Relaxed surfaces of Rb2Mo3O10 (Pnma)

Miller indices refer to the conventional cell with roughly a = 13.2 Å, b = 7.6 Å, c = 9.3 Å. A slab's termination, or an adsorbate's site, needn't be the most stable one. Unless it was free, the lattice is the bulk crystal's, which may come from another functional.

A (311) slab (60 Mo, 200 O and 40 Rb atoms), relaxed in r2SCAN+rVV10+U with the first 78 atoms held:
300
Lattice="11.8454 0 0 2.6414 21.9206 0 0 0 35.4782" pbc="T T F"
Mo 11.571 3.676 15.524
O 4.702 7.699 15.532
O 12.615 15.03 15.51
O 6.011 0.259 15.653
O 8.029 6.98 15.689
O 9.716 14.913 15.664
Mo 3.461 18.404 15.675
O 8.989 0.348 15.901
O 6.935 14.498 15.967
O 4.91 17.54 15.993
O 12.06 9.769 16.059
O 1.175 3.137 16.271
O 3.193 9.858 16.307
Mo 8.385 13.634 16.285
O 2.129 17.125 16.295
O 4.502 2.419 16.428
Mo 9.479 6.441 16.435
O 11.076 17.008 16.449
O 9.116 10.04 16.547
O 10.24 2.734 16.589
O 8.237 17.195 16.642
O 7.341 2.554 16.66
O 6.137 10.256 16.7
Mo 5.81 1.41 16.895
O 3.358 19.525 16.973
O 5.972 5.005 17.187
O 11.162 5.118 17.155
Mo 9.115 1.318 17.313
O 8.671 4.903 17.295
Rb 6.488 19.553 17.349
O 10.068 12.585 17.366
Rb 1.965 12.046 17.505
O 7.577 12.392 17.535
O 4.878 12.523 17.466
Mo 12.851 16.046 17.464
Mo 9.546 16.474 17.488
Rb 12.411 19.657 17.486
Rb 3.059 4.839 17.636
O 9.28 20.012 17.613
Rb 1.317 0.642 17.842
O 9.581 7.389 17.865
O 11.285 15.009 17.944
Rb 6.451 7.744 17.992
Mo 9.316 10.927 17.991
Mo 6.011 11.355 18.014
O 2.138 14.878 18.013
Rb 5.052 15.354 17.973
Rb 12.374 7.848 18.13
O 8.794 14.816 18.112
O 7.55 0.577 18.183
Mo 7.105 4.162 18.165
O 5.059 0.362 18.323
O 10.248 0.475 18.291
O 3.659 7.876 18.506
Mo 10.41 4.07 18.583
O 8.88 2.926 18.818
O 10.625 10.205 18.836
O 12.725 17.145 18.779
O 5.981 2.746 18.889
O 9.746 17.36 18.931
O 7.786 10.393 19.029
Mo 9.383 20.959 19.043
O 11.719 3.062 19.05
O 3.2 2.343 19.207
O 4.887 10.276 19.183
Mo 10.477 13.767 19.193
O 3.824 17.543 19.171
O 6.802 17.631 19.419
O 2.106 9.861 19.485
O 11.927 12.903 19.511
O 7.231 5.132 19.577
O 10.209 5.221 19.825
Mo 3.556 8.997 19.803
O 9.146 12.488 19.814
O 10.833 20.421 19.789
O 14.16 19.702 19.946
Mo 4.65 1.804 19.954
O 6.247 12.371 19.968
O 8.069 13.689 7.439
O 6.258 21.715 7.541
O 4.635 2.253 8.623
O 3.724 9.538 8.658
O 6.949 9.799 8.714
O 7.939 16.115 8.692
Mo 3.499 0.711 8.943
O 2.009 1.546 8.883
Mo 7.931 14.413 8.962
O 8.269 4.402 9.348
Rb 5.138 16.918 9.319
O 3.013 4.458 9.541
O 2.309 11.721 9.491
O 6.954 19.114 9.534
O 5.182 11.857 9.734
O 8.033 12.165 9.808
O 3.682 19.172 9.811
Mo 3.622 10.688 9.897
Mo 4.356 3.496 9.987
O 6.378 14.26 10.004
Rb 1.745 6.843 10.143
Mo 6.962 10.682 10.158
O 9.315 14.23 10.216
O 3.697 14.36 10.205
O 5.331 21.361 10.246
O 7.698 21.858 10.242
O 5.685 4.571 10.362
Rb 7.422 6.923 10.37
O 2.611 21.612 10.36
O 6.445 2.12 10.704
Mo 7.876 3.443 10.723
O 4.345 7.293 10.729
Rb 12.717 14.082 10.697
Rb 11.629 21.417 10.664
Mo 7.063 20.139 10.896
Mo 3.777 20.482 10.904
O 9.196 2.319 10.972
Rb 10.809 10.13 10.965
Rb 12.124 2.492 11.106
O 5.366 9.811 11.072
Mo 4.884 13.493 11.077
Rb 9.608 17.059 11.091
O 8.021 9.748 11.182
O 3.827 2.36 11.282
O 2.854 9.67 11.328
O 13.41 17.09 11.369
Mo 8.337 13.171 11.676
O 8.445 19.553 11.76
O 3.79 12.098 11.91
O 6.744 12.278 11.95
Mo 4.597 8.379 12.031
O 5.613 19.578 11.965
Mo 5.629 1.102 12.09
O 10.933 4.928 12.071
O 7.835 4.439 12.151
O 12.847 11.637 12.217
O 2.646 19.527 12.223
O 2.069 5.051 12.339
O 11.758 18.992 12.335
O 9.607 12.233 12.35
O 7.01 0.169 12.506
O 5.163 14.446 12.474
O 8.113 14.616 12.589
Mo 13.244 18.174 12.679
O 6.874 21.798 12.712
O 9.416 7.081 12.828
O 6.027 7.784 12.781
O 4.042 21.563 12.843
Mo 2.473 11.108 12.946
O 12.203 7.191 13.142
O 2.104 14.629 13.06
O 13.041 21.814 13.109
O 3.236 7.412 13.157
O 10.957 14.841 13.191
O 5.601 2.286 13.337
Mo 10.672 6.03 13.352
O 4.153 9.777 13.642
O 10.821 9.634 13.664
Mo 2.125 5.984 13.784
O 1.662 9.556 13.795
Rb 8.672 2.215 13.875
O 9.689 17.126 13.921
O 3.034 17.206 13.857
Mo 5.809 20.69 13.903
Mo 14.349 21.053 13.935
Rb 2.788 2.364 14.042
Rb 6.668 16.625 14.032
O 12.407 16.975 13.973
O 11.462 2.712 14.106
Rb 7.91 9.504 14.082
Rb 6.111 5.288 14.294
O 2.56 12.021 14.399
O 6.959 19.523 14.426
O 4.262 19.63 14.419
Mo 2.31 15.552 14.48
Mo 10.846 15.976 14.475
Rb 9.911 19.948 14.457
O 12.39 5.193 14.629
Rb 11.354 12.376 14.64
Rb 5.343 12.515 14.603
O 13.593 19.441 14.613
Mo 11.95 8.791 14.654
O 9.899 5.005 14.778
O 3.233 5.117 14.78
O 8.484 12.518 14.983
Mo 3.391 8.701 15.069
O 5.701 21.768 15.235
O 1.85 7.57 15.329
O 3.628 14.849 15.332
O 0.135 0.048 15.353
O 10.813 7.378 15.366
O 4.24 5.432 20.125
O 3.389 12.552 20.147
O 5.166 19.83 20.15
O 8.049 20.023 20.112
O 1.316 5.633 20.243
Mo 3.626 18.7 20.409
O 10.378 14.882 20.495
O 1.142 0.363 20.699
O 6.321 0.475 20.7
O 3.83 0.288 20.849
Rb 7.508 15.025 20.838
Mo 6.912 18.61 20.824
O 5.269 7.96 20.865
Rb 13.519 14.886 20.875
Rb 8.951 7.452 21.022
Mo 8.016 11.425 21.003
Mo 4.707 11.849 20.998
O 2.754 7.771 21.059
O 11.903 7.878 21.052
O 4.456 15.38 21.08
Rb 10.109 0.192 21.184
O 4.759 2.768 21.373
Rb 1.587 3.117 21.437
Rb 12.193 10.775 21.446
Rb 10.952 17.896 21.396
Mo 4.512 6.348 21.543
O 6.455 10.426 21.505
Rb 7.549 3.265 21.603
Mo 1.207 6.711 21.576
O 3.983 10.194 21.622
O 9.172 10.275 21.557
O 5.354 17.845 21.683
Mo 4.891 21.417 21.694
O 2.863 17.623 21.836
O 8.041 17.767 21.814
O 10.619 3.194 22.141
Mo 8.19 21.37 22.126
O 7.905 12.559 22.287
O 3.78 19.989 22.321
O 6.659 20.21 22.337
O 5.821 5.587 22.369
O 4.912 12.771 22.418
Mo 4.544 16.293 22.533
O 2.975 5.838 22.636
O 9.446 20.32 22.65
O 12.835 19.617 22.697
O 11.988 5.603 22.767
Mo 5.618 9.227 22.799
O 10.749 12.785 22.889
O 9.211 5.311 22.972
O 1.854 12.955 23.004
O 2.306 0.429 23.139
O 7.104 8.409 23.143
O 9.255 15.168 23.128
O 8.386 1.041 23.327
O 4.371 7.873 23.255
O 6.015 15.764 23.261
O 5.287 0.552 23.407
Mo 10.592 4.378 23.388
Mo 2.42 19.022 23.447
O 1.404 7.823 23.513
O 12.118 15.123 23.528
O 3.227 15.302 23.568
O 10.417 7.848 23.718
Mo 10.525 14.23 23.802
O 5.452 10.311 24.109
O 4.163 17.731 24.15
O 0.548 3.12 24.196
O 10.841 17.653 24.297
Rb 4.096 2.988 24.372
Rb 9.254 10.342 24.387
Mo 2.132 13.907 24.402
O 13.496 17.589 24.407
O 7.024 3.161 24.506
Rb 8.053 17.27 24.513
Mo 3.24 6.919 24.574
Mo 11.799 7.261 24.582
O 2.671 20.107 24.749
Mo 8.345 2.037 24.755
O 9.775 3.36 24.774
Rb 7.233 5.984 24.815
Rb 6.145 13.319 24.781
O 10.535 0.91 25.116
O 4.406 5.789 25.118
Rb 11.44 20.477 25.109
O 11.164 5.543 25.236
O 1.686 6.039 25.232
O 3.319 13.041 25.273
O 9.547 13.171 25.262
Mo 11.9 16.719 25.32
Rb 5.272 20.557 25.335
Mo 11.865 1.984 25.491
O 12.484 13.141 25.474
Mo 3.395 16.713 25.581
O 3.334 8.228 25.667
O 10.828 15.235 25.67
O 13.68 15.543 25.744
O 1.362 1.022 25.937
O 11.908 8.287 25.944
O 4.707 15.679 25.988
O 7.952 1.078 26.13
Rb 1.878 10.483 26.159
Mo 0.876 4.769 26.535
Mo 10.931 12.988 26.516
O 2.366 3.934 26.595
O 10.923 11.286 26.786
O 11.913 17.602 26.764
O 3.293 17.863 26.82
O 11.586 3.227 26.855
O 0.759 5.686 27.937
O 10.793 13.711 28.039

A (121) slab (48 Mo, 160 O and 32 Rb atoms), relaxed in r2SCAN+rVV10+U with the first 112 atoms held:
240
Lattice="16.0837 0 0 -5.7485 16.8178 0 0 0 30.5193" pbc="T T F"
O 9.19 2.416 12.346
O 3.262 6.905 12.259
O 0.309 6.551 12.437
O 10.514 10.122 12.442
O -1.727 10.87 12.435
Rb 8.44 14.955 12.439
O 0.941 11.315 12.469
O 5.246 14.714 12.56
Mo 10.684 1.667 12.743
O 2.379 14.393 12.722
Mo 8.453 5.861 12.784
Mo -0.232 10.105 12.8
O 2.592 1.212 12.892
O 5.347 1.965 12.943
O 9.99 5.199 13.117
Rb 12.77 5.22 13.107
O 7.759 9.714 13.077
Rb -0.547 13.727 13.057
O -0.194 0.674 13.223
O 4.973 9.128 13.312
Mo 4.617 0.482 13.411
Rb 4.233 4.578 13.43
O 7.294 4.73 13.354
O 1.318 8.637 13.388
Mo 9.785 8.862 13.354
O 12.235 0.321 13.572
O 3.849 16.685 13.569
Rb -4.233 12.428 13.711
Mo -4.617 16.524 13.73
O 11.111 7.878 13.829
Mo 6.299 8.144 13.788
O -1.318 8.369 13.754
O 8.789 12.276 13.788
O 0.194 16.332 13.919
Rb 3.313 11.786 14.035
O 6.094 11.807 14.024
Rb 0.547 3.279 14.084
O 8.324 7.292 14.065
O 10.737 15.041 14.199
O -2.592 15.794 14.25
Mo 0.232 6.901 14.341
O 13.705 2.613 14.42
Mo 7.63 11.145 14.357
Mo 5.4 15.339 14.399
O 10.837 2.292 14.581
Rb 7.643 2.051 14.702
O -0.941 5.691 14.673
O 1.727 6.136 14.707
O 5.569 6.884 14.7
O -0.309 10.455 14.705
O 6.894 14.59 14.796
O -3.262 10.101 14.883
Mo 12.937 1.242 15.11
O 9.479 9.769 15.05
O 4.136 1.08 15.191
O 4.227 14.352 15.173
O 6.78 9.218 15.328
O 0.941 12.764 15.346
Mo -2.021 9.056 15.409
O 1.437 0.528 15.469
O 14.178 0.196 15.636
O -1.727 12.526 15.723
O 5.347 3.413 15.82
O 9.19 4.162 15.813
O 11.857 4.607 15.846
Rb 3.273 8.246 15.817
O 5.477 16.661 15.814
O 0.079 8.006 15.938
O 13.295 7.685 16.1
Mo -0.232 11.777 16.121
Mo 10.684 3.397 16.178
Mo -2.463 15.97 16.162
O 7.759 11.321 16.27
O 10.514 12.074 16.32
Rb 10.369 7.019 16.435
O 2.592 3.006 16.455
O -0.926 15.309 16.495
Rb 1.854 15.33 16.484
O 4.973 10.783 16.6
Mo 4.617 2.154 16.732
O -0.194 2.419 16.69
O -3.622 14.839 16.731
O 12.235 1.929 16.765
Mo 9.785 10.592 16.789
Rb 9.401 14.687 16.808
O -1.318 9.977 16.947
O 1.318 10.431 16.95
O 9.598 1.661 17.132
Rb 6.683 5.72 17.089
Mo 6.299 9.816 17.108
O 5.943 1.17 17.207
Mo 1.131 1.435 17.165
O 3.622 5.568 17.166
O 11.111 9.624 17.297
O 3.157 0.584 17.442
O 0.926 5.098 17.402
Rb 14.23 5.077 17.413
Rb 5.715 13.388 17.462
O 5.569 8.333 17.577
O 8.324 9.086 17.627
Mo 11.148 0.193 17.719
Mo 2.463 4.437 17.735
Mo 0.232 8.631 17.776
O 2.789 12.722 17.797
O -0.079 12.401 17.959
O 0.402 0.176 18.077
O 10.607 3.746 18.083
Rb -3.273 12.161 18.08
O 4.227 15.801 18.051
O 6.894 16.245 18.084
O 1.727 7.882 18.174
O 7.654 3.393 18.261
O -0.348 7.002 8.087
O 9.655 0.148 8.34
O 12.945 6.933 8.281
O 13.719 4.336 8.442
O 1.14 9.509 8.451
O -1.699 14.294 8.641
Mo -1.831 5.97 8.786
O -4.239 13.893 8.979
O -0.321 16.764 8.952
Rb 11.187 3.537 9.072
Rb 2.912 4.658 9.094
O 7.538 7.157 9.061
O -1.49 9.222 9.082
O 12.158 0.721 9.169
Mo 0.034 8.478 9.228
O 9.699 8.855 9.336
O 0.105 4.725 9.419
O 10.452 6.213 9.37
O 5.922 14.787 9.422
Mo 5.062 16.518 9.494
O 4.977 7.495 9.712
O -3.674 11.411 9.712
O -1.014 11.928 9.674
Mo -2.531 12.725 9.68
Rb 1.637 12.146 9.806
Mo -1.093 15.532 9.84
O -3.095 16.277 9.804
Mo 9.256 7.299 9.903
Rb 9.704 11.643 9.93
O 9.996 15.856 9.886
Rb 14.521 1.916 10.139
O 5.614 4.92 10.176
O 1.321 7.114 10.198
Mo 6.238 6.514 10.309
O 3.677 2.11 10.367
Rb 6.494 2.206 10.354
Mo -4.735 14.912 10.372
O -1.693 6.332 10.544
O 3.733 15.076 10.451
O 1.022 1.621 10.579
O 0.178 14.622 10.581
Rb 5.555 10.073 10.773
O 4.278 12.455 10.778
O 8.198 5.67 10.912
Mo 5.386 13.755 10.938
Mo 2.539 0.968 11.001
Rb 12.751 8.862 10.988
O 2.843 9.364 11.115
O 6.893 12.925 11.063
O 10.443 0.385 11.213
Mo 0.194 5.069 11.155
O 0.04 9.06 11.205
O -2.636 13.71 11.157
O 10.623 13.716 11.422
O 7.535 0.052 11.603
O 1.737 4.414 11.62
O 9.397 7.701 11.749
Mo 2.023 7.978 11.737
O -1.404 16.529 11.693
O 11.844 2.587 11.872
O -0.965 4.026 11.915
O 6.498 7.217 12.04
O -4.145 15.969 11.977
Mo 3.04 15.821 12.057
O 4.418 3.081 18.48
O 9.313 11.147 18.543
Mo 2.128 11.294 18.462
O 11.882 6.272 18.604
O -0.927 7.71 18.647
Mo 8.893 2.319 18.782
O 1.519 2.597 18.77
O 6.572 10.586 18.826
O 9.179 5.883 18.899
O 3.381 10.246 18.917
O 10.628 13.4 19.097
O 10.876 1.238 19.315
O 0.473 9.913 19.306
O 8.073 0.934 19.404
Mo 10.722 5.228 19.364
O 7.804 13.405 19.362
Rb 14.249 1.436 19.532
Mo 8.378 9.329 19.518
O -1.725 14.191 19.457
O 2.718 4.628 19.607
Mo -0.219 13.36 19.582
Rb 5.361 0.225 19.746
O 0.889 14.66 19.741
O 9.894 8.676 19.941
O 4.99 12.494 19.938
O 12.609 3.966 19.975
O 1.435 12.04 20.068
Mo 9.902 12.203 20.148
Mo 4.679 3.784 20.21
Rb 4.422 8.091 20.165
O 7.239 8.188 20.153
O 9.596 3.184 20.321
O 5.302 5.378 20.343
Rb 12.479 8.382 20.381
Mo 1.66 2.998 20.616
O 11.255 11.26 20.633
Rb -4.536 15.473 20.589
O 8.263 10.838 20.715
Mo 6.261 11.584 20.679
Rb 3.531 14.969 20.714
O 5.939 2.803 20.807
Mo 7.699 14.391 20.839
O 6.182 15.187 20.845
O 8.842 15.705 20.808
Mo 0.105 10.597 21.025
O 0.464 4.084 21.149
O 10.811 5.573 21.1
O -0.755 12.329 21.097
O 1.217 1.443 21.183
Mo 10.882 1.82 21.291
O -1.242 9.577 21.35
O 12.407 1.075 21.437
Rb 8.004 5.639 21.426
Rb -0.271 6.76 21.447
O 3.379 3.141 21.459
O 9.406 13.223 21.54
O 5.489 10.351 21.567
Mo 12.747 4.327 21.733
O 6.866 12.822 21.878
O 9.776 0.788 22.068
O 13.281 5.962 22.077
O 14.055 3.364 22.238
O 1.261 10.15 22.179
O 11.265 3.295 22.432
